Relaxed surfaces of Sr3MnRuO7 (Cmcm)

Miller indices refer to the conventional cell with roughly a = 5.5 Å, b = 20.1 Å, c = 5.5 Å. A slab's termination, or an adsorbate's site, needn't be the most stable one. Unless it was free, the lattice is the bulk crystal's, which may come from another functional.

A (010) slab (4 Mn, 28 O, 4 Ru and 12 Sr atoms), relaxed in r2SCAN with the first 20 atoms held:
48
Lattice="5.559 0 0 0 5.5592 0 0 0 33.1215" pbc="T T F"
O 1.384 0.005 13.489
O 4.175 0.005 13.489
Mn 0 1.39 13.539
O 1.384 2.775 13.489
O 4.175 2.775 13.489
Ru 2.779 4.169 13.496
Sr 2.779 1.39 15.2
Sr 0 4.169 15.225
O 0 1.39 15.414
O 2.779 4.169 15.456
O 2.779 1.39 17.666
O 0 4.169 17.707
Sr 0 1.39 17.896
Sr 2.779 4.169 17.922
Ru 2.779 1.39 19.625
O 1.384 2.784 19.633
O 4.175 2.784 19.633
Mn 0 4.169 19.583
O 1.384 5.555 19.633
O 4.175 5.555 19.633
O 0 1.39 7.706
O 2.779 4.169 7.754
Sr 2.779 1.39 7.98
Sr 0 4.169 7.982
Ru 0 1.39 9.64
Mn 2.779 4.169 9.602
O 1.403 2.793 9.654
O 4.156 2.793 9.654
O 1.403 5.546 9.654
O 4.156 5.546 9.654
O 0 1.39 11.606
Sr 2.779 1.39 11.587
Sr 0 4.169 11.592
O 2.779 4.169 11.551
Sr 0 1.39 21.529
O 0 4.169 21.515
Sr 2.779 4.169 21.535
O 2.779 1.39 21.571
O 1.403 0.013 23.468
O 4.156 0.013 23.468
Mn 2.779 1.39 23.52
O 1.403 2.767 23.468
O 4.156 2.767 23.468
Ru 0 4.169 23.481
Sr 0 1.39 25.14
Sr 2.779 4.169 25.141
O 2.779 1.39 25.368
O 0 4.169 25.416

A (112) slab (10 Mn, 70 O, 10 Ru and 30 Sr atoms), relaxed in r2SCAN with the first 48 atoms held:
120
Lattice="10.346 0 0 -2.9869 12.0662 0 0 0 28.2108" pbc="T T F"
Sr 0.54 2.054 11.804
O -1.136 8.042 11.78
O 5.519 5.211 11.882
O 4.025 11.248 11.874
Mn 0.671 8.49 12.012
Sr 4.048 2.923 12.255
O 2.529 8.95 12.251
Ru 4.407 9.415 12.493
O 2.584 0.643 12.642
O 1.091 6.68 12.634
Sr 7.542 3.788 12.703
O 6.295 9.882 12.735
O -0.429 4.376 13.009
Sr -1.676 10.47 13.04
O 6.268 1.548 13.102
O 4.775 7.577 13.11
Ru 1.458 4.843 13.251
O 3.337 5.308 13.493
Sr 1.818 11.335 13.489
Mn 5.195 5.768 13.731
Sr 8.313 0.137 13.94
O 1.841 3.009 13.87
O 0.347 9.046 13.862
O 7.002 6.215 13.964
O 0.357 0.729 14.247
O 5.519 3.935 14.341
Sr -0.954 6.807 14.271
O 4.025 9.964 14.349
Mn 2.164 1.176 14.479
O 4.022 1.636 14.718
Sr 2.555 7.675 14.722
Ru 5.901 2.101 14.96
O 1.091 5.395 15.109
O -0.403 11.433 15.101
O 7.788 2.568 15.202
Sr 6.048 8.54 15.17
Sr -0.183 3.156 15.507
O -1.923 9.128 15.476
O 6.268 0.263 15.577
O 4.775 6.301 15.569
Ru -0.035 9.595 15.718
Sr 3.311 4.021 15.956
O 1.843 10.06 15.96
Mn 3.701 10.52 16.198
O 1.841 1.732 16.329
O 0.347 7.761 16.337
Sr 6.819 4.889 16.407
O 5.508 10.967 16.431
O 1.234 8.066 6.85
Sr 7.6 6.287 8.025
O 6.469 3.924 8.235
Ru 1.401 7.294 8.362
O -0.573 6.875 8.483
O 3.338 8.096 8.567
Sr 4.815 1.739 8.839
Mn 5.108 8.176 8.891
O 6.932 8.659 8.861
O 1.943 5.589 8.977
O 0.45 11.506 9.001
Sr 8.355 2.675 9.241
O 5.521 6.394 9.4
Sr -1.04 9.315 9.35
O 7.042 0.455 9.459
O 0.293 3.339 9.534
Mn 2.074 3.723 9.555
O 4.044 3.998 9.695
Ru 5.87 4.56 9.949
Sr 2.544 10.245 9.92
O 1.116 8.171 10.01
O 2.579 1.895 10.099
O 7.776 5.077 10.3
Sr 6.058 11.105 10.336
Sr -0.21 5.674 10.6
O 4.825 8.966 10.59
O -1.935 11.555 10.613
Ru 2.896 0.046 10.707
O 6.291 2.76 10.706
O 4.824 0.561 11.042
Sr 3.339 6.518 11.013
Mn 6.693 0.96 11.252
O 0.354 10.344 11.431
O 8.521 1.413 11.507
O 1.91 4.315 11.454
Sr 6.817 7.396 11.516
O -1.162 5.531 16.704
Sr -2.444 11.614 16.695
O 5.449 2.628 16.757
O 4.018 8.666 16.78
Mn 0.666 5.984 16.959
Sr 4.02 0.426 17.198
O 2.535 6.382 17.169
O 1.068 4.183 17.505
Ru 4.463 6.897 17.504
Sr 7.569 1.27 17.61
O 6.307 7.454 17.598
O -0.453 10.044 17.621
O -0.417 1.867 17.911
Sr -1.686 7.905 17.875
O 4.78 5.048 18.112
O 3.256 10.838 18.201
Ru 1.489 2.383 18.262
Sr 1.829 8.765 18.291
O 3.315 2.946 18.516
Mn 5.285 3.221 18.656
O 7.066 3.605 18.677
O 1.838 0.55 18.811
O 0.317 6.489 18.752
Sr 5.412 9.695 18.86
Sr -0.996 4.269 18.97
O 5.416 1.355 19.234
O 3.922 7.504 19.21
O -2.559 10.351 19.349
Mn -0.736 10.834 19.32
Sr 2.544 5.205 19.372
O 1.034 10.914 19.643
O 7.932 0.069 19.727
Ru 2.971 11.716 19.849
O 0.89 3.02 19.975
Sr 10.105 0.656 20.186
O 3.138 10.944 21.361

A (111) slab (6 Mn, 42 O, 6 Ru and 18 Sr atoms, net moment 0.4 μB), relaxed in r2SCAN with the first 26 atoms held:
72
Lattice="7.8618 0 0 1.9654 10.1576 0 0 0 26.9845" pbc="T T F"
O 0.984 3.205 11.557
O 4.912 3.203 11.571
Sr 2.948 5.074 11.933
Sr 6.879 5.084 11.935
O 4.915 6.955 12.296
O 8.843 6.952 12.311
Sr 2.948 8.632 12.635
Sr 6.879 8.657 12.639
O 0.983 0.894 13.112
O 4.914 0.934 13.12
Ru 0.983 2.816 13.491
O 2.956 2.824 13.491
Mn 4.914 2.775 13.483
O 6.872 2.824 13.493
O 0.983 4.73 13.868
O 4.914 4.667 13.856
O 2.941 6.573 14.233
Ru 4.914 6.581 14.233
O 6.887 6.573 14.231
Mn 8.845 6.622 14.241
O 4.914 8.503 14.612
O 8.845 8.463 14.604
Sr 6.879 0.74 15.085
Sr 2.948 0.765 15.089
O 0.982 2.442 15.428
O 4.915 2.445 15.413
O 4.912 4.146 7.766
O 8.842 7.802 8.345
Sr 3.087 5.816 8.362
Sr 6.741 5.802 8.363
O 4.918 7.726 8.477
Sr 6.876 9.358 8.947
Sr 2.951 9.399 8.97
O 0.983 1.594 9.418
O 4.913 1.592 9.362
Ru 4.911 3.467 9.5
Mn 0.984 3.404 9.599
O 2.927 3.622 9.605
O 6.899 3.623 9.607
O 8.848 5.424 9.749
O 4.91 5.491 10.049
Ru 8.844 7.331 10.315
O 2.993 7.328 10.382
O 6.836 7.315 10.382
Mn 4.915 7.378 10.368
O 4.925 9.233 10.732
O 8.834 9.25 10.732
Sr 2.952 1.53 11.217
Sr 6.874 1.547 11.218
Sr 2.954 4.309 15.895
Sr 6.872 4.291 15.891
O 4.907 6.149 16.08
O 8.852 6.16 16.063
Sr 6.885 7.832 16.506
Sr 2.947 7.865 16.584
O 4.922 0.102 16.974
O 2.931 1.987 17.335
O 6.897 2.002 17.339
O 0.98 0.193 17.394
Mn 0.986 2.137 17.424
Ru 4.911 2.125 17.504
O 0.997 3.92 17.812
O 4.902 3.973 17.793
O 6.885 5.803 18.047
O 2.943 5.846 18.061
Ru 8.84 5.844 18.114
Mn 4.921 5.898 18.129
O 4.939 7.732 18.272
O 8.82 7.761 18.287
Sr 5.03 10.052 18.693
Sr 8.733 10.093 18.705
O 4.908 1.466 19.243

A (001) slab (4 Mn, 28 O, 4 Ru and 12 Sr atoms), relaxed in r2SCAN with the first 20 atoms held:
48
Lattice="5.559 0 0 -2.7795 9.9656 0 0 0 26.5275" pbc="T T F"
O 0 1.105 11.874
Sr 2.779 1.335 11.874
Ru 0 3.064 11.874
O 0 5.014 11.874
Sr 2.779 4.978 11.874
Mn 0 6.943 11.874
Sr 2.779 8.605 11.874
O 0 8.819 11.874
O 1.396 3.072 13.268
O 4.163 3.072 13.268
O -1.384 6.894 13.259
O 1.384 6.894 13.259
O 2.779 1.146 14.654
Sr 0 1.361 14.654
Mn 2.779 3.022 14.654
Sr 0 4.988 14.654
O 2.779 4.951 14.654
Ru 2.779 6.901 14.654
Sr 0 8.63 14.654
O 2.779 8.861 14.654
O 1.225 3.048 8.015
O 1.252 6.918 7.956
Mn 2.673 3.029 9.036
O 2.98 4.956 8.991
Ru 2.721 6.887 9.049
Sr 0.043 1.295 9.121
Sr 0.096 4.959 9.135
O 2.834 1.146 9.22
Sr 0.041 8.708 9.197
O 2.856 8.828 9.189
O 4.266 3.082 10.418
O -1.272 6.892 10.44
O 1.432 3.121 10.638
O 1.417 6.857 10.637
O 4.197 3.108 15.891
O -1.347 6.845 15.89
O 1.507 3.074 16.087
O 1.486 6.884 16.11
O 0.076 1.138 17.339
Sr 2.82 1.258 17.331
O 0.054 8.82 17.307
Sr 2.876 5.007 17.393
Sr 2.823 8.671 17.407
Ru -0.058 3.079 17.478
O 0.201 5.009 17.536
Mn -0.106 6.937 17.492
O -1.555 6.918 18.512
O 4.031 3.048 18.572

A (111) slab (6 Mn, 42 O, 6 Ru and 18 Sr atoms), relaxed in r2SCAN with the first 26 atoms held:
72
Lattice="7.8618 0 0 1.9654 10.1576 0 0 0 26.9678" pbc="T T F"
Sr 2.948 5.074 11.555
Sr 6.879 5.084 11.557
O 4.915 6.955 11.918
O 8.843 6.952 11.933
Sr 2.948 8.632 12.256
Sr 6.879 8.657 12.261
O 0.983 0.894 12.734
O 4.914 0.934 12.742
Ru 0.983 2.816 13.113
O 2.956 2.824 13.113
Mn 4.914 2.775 13.105
O 6.872 2.824 13.115
O 0.983 4.73 13.49
O 4.914 4.667 13.478
O 2.941 6.573 13.855
Ru 4.914 6.581 13.855
O 6.887 6.573 13.853
Mn 8.845 6.622 13.863
O 4.914 8.503 14.234
O 8.845 8.463 14.226
Sr 6.879 0.74 14.706
Sr 2.948 0.765 14.711
O 0.982 2.442 15.05
O 4.915 2.445 15.035
Sr 2.948 4.323 15.413
Sr 6.879 4.313 15.411
Sr 3.005 5.954 8.01
O 8.989 7.867 8.099
O 4.777 7.848 8.163
Sr 6.85 9.283 8.536
Sr 2.966 9.476 8.686
O 4.928 1.593 9.034
O 2.952 3.64 9.012
O 0.987 1.652 9.103
Mn 0.98 3.47 9.242
Ru 4.958 3.49 9.232
O 6.886 3.577 9.334
O 1.055 5.434 9.506
O 4.851 5.471 9.554
Ru 8.821 7.315 9.947
Mn 4.929 7.36 9.945
O 2.965 7.331 10.075
O 6.863 7.359 10.052
O 4.934 9.225 10.399
O 8.829 9.253 10.403
Sr 2.961 1.52 10.827
Sr 6.878 1.521 10.852
O 1.031 3.263 11.246
O 4.868 3.223 11.268
O 4.866 6.134 15.722
O 8.89 6.174 15.7
Sr 2.935 7.877 16.141
Sr 6.88 7.875 16.116
O 4.929 0.144 16.565
O 0.962 0.172 16.569
O 6.895 2.038 16.915
O 2.931 2.066 16.892
Mn 0.968 2.037 17.023
Ru 4.938 2.082 17.021
O 1.046 3.926 17.414
O 4.841 3.963 17.462
O 6.872 5.82 17.634
Mn 4.916 5.926 17.726
Ru 8.801 5.907 17.736
O 4.909 7.744 17.865
O 8.83 7.804 17.934
O 2.945 5.757 17.956
Sr 4.896 10.078 18.282
Sr 6.908 0.114 18.432
O 1.12 1.549 18.805
O 4.769 1.53 18.869
Sr 2.891 3.443 18.958

A (201) slab (10 Mn, 70 O, 10 Ru and 30 Sr atoms), relaxed in r2SCAN with the first 44 atoms held:
120
Lattice="11.7449 0 0 -5.1667 10.5475 0 0 0 27.8453" pbc="T T F"
O 6.228 0.511 12.058
Ru 4.574 1.543 12.058
O 2.911 2.58 12.058
Sr 0.819 3.884 12.058
Sr -2.259 5.804 12.058
Sr 6.396 7.731 12.058
O 4.29 9.045 12.058
Mn 2.698 10.037 12.058
O 8.806 1.093 12.676
O 5.57 3.126 12.683
O 0.353 6.371 12.687
O -2.888 8.396 12.672
Sr 1.813 0.335 13.301
O -0.28 1.639 13.301
Ru 9.803 2.676 13.301
O 8.148 3.708 13.301
Mn 6.511 4.729 13.301
O 4.92 5.722 13.301
Sr 2.814 7.035 13.301
Sr -0.277 8.963 13.301
O 4.25 1.01 13.93
O -0.958 4.268 13.926
O 7.537 6.279 13.919
O 2.328 9.537 13.915
Sr 6.855 1.585 14.544
Sr 3.764 3.512 14.544
O 1.659 4.826 14.544
Mn 0.067 5.818 14.544
O -1.57 6.839 14.544
Ru -3.225 7.871 14.544
O 6.858 8.908 14.544
Sr 4.766 10.213 14.544
O 9.467 2.152 15.173
O 6.225 4.177 15.158
O 1.008 7.421 15.162
O -2.228 9.455 15.169
Mn 3.88 0.51 15.787
O 2.288 1.503 15.787
Sr 0.182 2.816 15.787
Sr 8.837 4.744 15.787
Sr 5.759 6.663 15.787
O 3.667 7.968 15.787
Ru 2.005 9.005 15.787
O 0.35 10.037 15.787
O 7.668 6.608 7.834
O 2.354 9.652 7.805
O 6.765 1.64 8.189
Ru 8.457 0.595 8.296
Mn 5.311 2.735 8.471
O 3.597 3.41 8.456
Sr 6.959 8.843 8.538
O 4.926 10.11 8.518
Sr 1.651 4.781 8.588
Sr -1.664 6.968 8.609
O 1.009 7.282 8.902
O 6.222 4.29 9.046
O -2.281 9.465 8.994
O 9.439 2.215 9.067
Mn -1.293 3.682 9.55
O 8.931 4.862 9.508
Ru 7.225 5.844 9.458
Sr 3.466 8.201 9.514
O 0.413 2.834 9.551
Sr 0.468 9.993 9.595
Sr 2.445 1.409 9.672
O 5.615 6.952 9.692
O 4.92 1.871 10.108
O -0.325 5.316 10.077
O 8.091 0.088 10.284
O -3.491 7.397 10.302
Sr 10.578 0.739 10.77
Sr 7.57 2.696 10.775
O 2.351 5.783 10.786
Ru 0.711 6.879 10.762
O -0.925 7.952 10.798
Mn -2.59 9.001 10.782
O -4.192 9.978 10.811
Sr 4.516 4.623 10.864
O 1.703 8.459 11.391
O 10.129 3.237 11.501
O 6.923 5.238 11.472
O -1.611 10.459 11.457
O -3.551 7.31 16.344
O 8.189 0.089 16.388
O -0.344 5.31 16.374
O 4.875 2.088 16.454
O 10.77 0.569 17.034
O 7.503 2.596 17.047
Sr 2.063 5.925 16.982
Mn 9.169 1.546 17.063
Ru 5.867 3.668 17.083
O 4.227 4.764 17.059
Sr -0.992 7.851 17.07
Sr -4 9.808 17.075
O 10.069 3.151 17.544
O -1.513 10.459 17.561
O 1.658 8.677 17.737
O 6.903 5.232 17.768
O 0.963 3.596 18.153
Sr 4.134 9.138 18.173
Sr 6.11 0.554 18.25
Sr 3.112 2.347 18.331
O -2.353 5.685 18.337
Mn 7.871 6.866 18.295
O 6.165 7.714 18.295
Ru -0.646 4.703 18.387
O 0.356 6.257 18.799
O -2.86 8.332 18.778
O 8.859 1.083 18.851
O 5.57 3.266 18.943
Sr 8.243 3.58 19.236
O 1.652 0.438 19.328
Sr -0.381 1.704 19.307
Sr 4.927 5.767 19.257
O 2.981 7.138 19.39
Mn 1.267 7.812 19.375
Ru -1.878 9.953 19.55
O -0.187 8.907 19.656
O 4.224 0.896 20.041
O -1.089 3.94 20.011

A (021) slab (6 Mn, 42 O, 6 Ru and 18 Sr atoms), relaxed in r2SCAN with the first 30 atoms held:
72
Lattice="5.559 0 0 -2.7795 11.4113 0 0 0 30.4818" pbc="T T F"
O 0 7.025 12.158
Sr 2.779 6.838 12.263
Mn 2.779 0.608 12.555
Mn 0 5.387 13.072
Sr 2.779 10.569 13.364
O 0 10.381 13.469
O 1.396 1.326 13.74
O 4.163 1.326 13.74
O 0 3.702 14.012
Sr 2.779 3.67 14.03
O -1.384 6.018 14.306
O 1.384 6.018 14.306
O 2.779 8.415 14.565
Sr 0 8.214 14.678
Ru 0 1.999 14.962
Ru 2.779 6.704 15.52
Sr 2.779 0.489 15.804
O 0 0.288 15.916
O 1.396 2.685 16.176
O 4.163 2.685 16.176
Sr 0 5.033 16.452
O 2.779 5.001 16.47
O -1.384 7.377 16.741
O 1.384 7.377 16.741
O 0 9.733 17.013
Sr 2.779 9.546 17.118
Mn 2.779 3.316 17.41
Mn 0 8.095 17.927
Sr 0 1.866 18.219
O 2.779 1.678 18.324
Mn 0 9.229 7.896
O 0 7.505 8.522
Sr 2.779 7.908 8.772
O -1.381 10.084 8.859
O 1.381 10.084 8.859
O 0 1.013 9.258
Sr 2.779 1.159 9.339
O 1.432 3.404 9.562
O 4.127 3.404 9.562
Sr 0 5.447 9.819
O 2.779 5.837 9.889
Ru 2.779 10.799 10.051
Ru 2.779 4.047 10.616
O 2.779 8.961 11.027
Sr 0 9.234 11.042
O -1.342 11.398 11.368
O 1.342 11.398 11.368
O 2.779 2.3 11.642
Sr 0 2.376 11.559
O 1.346 4.699 11.986
O 4.213 4.699 11.986
O 1.433 4.005 18.496
O 4.126 4.005 18.496
O 0 6.403 18.84
Sr 2.779 6.327 18.923
O -1.342 8.716 19.114
O 1.342 8.716 19.114
Sr 0 10.88 19.44
O 2.779 11.153 19.454
Ru 0 4.656 19.866
Ru 2.779 9.315 20.431
O 0 2.866 20.593
Sr 2.779 3.256 20.663
O 1.348 5.299 20.92
O 4.211 5.299 20.92
Sr 0 7.544 21.143
O 2.779 7.69 21.224
O -1.381 10.031 21.622
O 1.381 10.031 21.622
Sr 0 0.795 21.71
O 2.779 1.199 21.959
Mn 0 10.886 22.586

A (132) slab (10 Mn, 70 O, 10 Ru and 30 Sr atoms, net moment 2.1 μB), relaxed in r2SCAN with the first 48 atoms held:
120
Lattice="11.7449 0 0 5.2625 11.2615 0 0 0 28.2286" pbc="T T F"
Mn 9.181 3.256 11.891
O 5.542 10.445 12.173
O 2.939 0.007 12.279
Sr 3.128 4.712 12.263
O 5.566 5.635 12.287
O 5.517 0.852 12.357
Sr 8.17 6.472 12.366
O 8.155 1.686 12.454
O 10.772 2.513 12.548
O 10.782 7.314 12.462
Sr 13.243 8.218 12.482
Ru 7.205 9.668 12.86
Ru 7.171 0.079 13.04
Sr 1.133 1.528 13.418
O 3.594 2.433 13.438
O 3.604 7.234 13.352
O 6.221 8.061 13.446
Sr 6.206 3.274 13.534
O 8.859 8.895 13.543
O 8.81 4.112 13.613
Sr 11.248 5.034 13.637
O 11.437 9.74 13.621
O 14.096 10.564 13.727
Mn 5.195 6.49 14.009
Mn 10.496 8.13 14.219
O 13.34 4.057 14.502
O 4.255 4.88 14.608
Sr 16.189 9.586 14.591
O 6.882 10.509 14.615
Sr 4.224 0.084 14.695
O 6.832 5.726 14.685
O 6.835 0.926 14.79
Sr 9.296 1.83 14.81
O 9.471 6.559 14.783
O 12.088 7.386 14.877
Ru 3.258 3.28 15.188
Ru 8.487 4.952 15.369
O 11.402 0.846 15.68
Sr 14.194 6.402 15.747
O 2.274 1.673 15.774
O 4.909 7.306 15.767
O 4.912 2.506 15.872
O 7.49 3.352 15.95
Sr 7.521 8.148 15.862
O 10.126 8.985 15.942
Sr 12.564 9.908 15.966
O 10.15 4.175 16.056
Mn 1.249 0.102 16.338
O 10.115 0.511 6.774
O 10.405 3.055 7.871
Ru 10.027 1.321 8.285
O 6.584 8.942 8.813
O 6.265 3.685 8.89
Sr 3.945 2.975 8.974
Sr 8.799 4.661 9.019
O 11.657 5.549 9.044
O 13.939 11.254 9.062
Sr 13.88 6.605 9.202
O 11.469 0.919 9.402
Mn 7.806 7.918 9.47
Mn 13.295 9.629 9.661
O 9.475 7.133 9.838
O 4.088 5.341 9.861
O 6.841 6.317 9.874
O 12.055 8.204 9.948
O 4.231 0.76 9.977
Sr 7.03 11.059 9.971
Sr 6.915 1.617 10.228
O 9.341 2.463 10.198
Sr 11.794 3.306 10.178
O 14.738 8.675 10.272
Ru 5.872 4.742 10.474
Ru 11.142 6.498 10.587
O 2.307 2.388 10.949
Sr 5.133 7.906 11.036
O 7.733 8.819 11.122
O 4.926 3.113 11.188
Sr 9.944 0.198 11.341
O 7.538 4.075 11.271
O 10.161 4.89 11.261
Sr 10.168 9.672 11.345
O 12.662 10.498 11.275
O 12.854 5.846 11.398
Mn 3.88 1.565 11.649
Mn 6.553 1.803 16.584
O 14.587 8.763 16.826
Sr 12.221 3.141 16.912
Sr 5.515 4.954 16.892
O 8.166 10.543 16.946
O 5.512 0.253 17.042
O 3.003 4.101 16.971
O 5.532 9.749 16.957
O 7.953 5.807 17.109
Sr 10.555 6.722 17.196
O 8.134 0.99 17.289
Ru 4.548 8.146 17.643
Ru 9.824 9.883 17.754
O 12.7 5.981 17.942
O 1.096 0.867 17.97
Sr 3.502 1.738 18.009
Sr 10.439 0.157 18.106
O 6.196 2.606 18.252
Sr 8.686 3.575 18.267
O 3.626 6.419 18.304
O 6.211 7.515 18.393
O 8.845 8.316 18.358
O 11.607 9.288 18.369
Mn 2.363 5.007 18.571
Mn 7.877 6.715 18.758
O 10.765 2.55 18.872
Sr 13.583 8.051 19.025
O 1.741 3.368 19.243
O 15.796 9.149 19.189
Sr 6.906 10.002 19.203
Sr 6.491 0.391 19.25
O 9.429 10.941 19.338
O 9.102 5.7 19.423
Ru 12.13 2.305 20.201
O 11.908 0.534 20.38
O 11.891 3.162 21.635
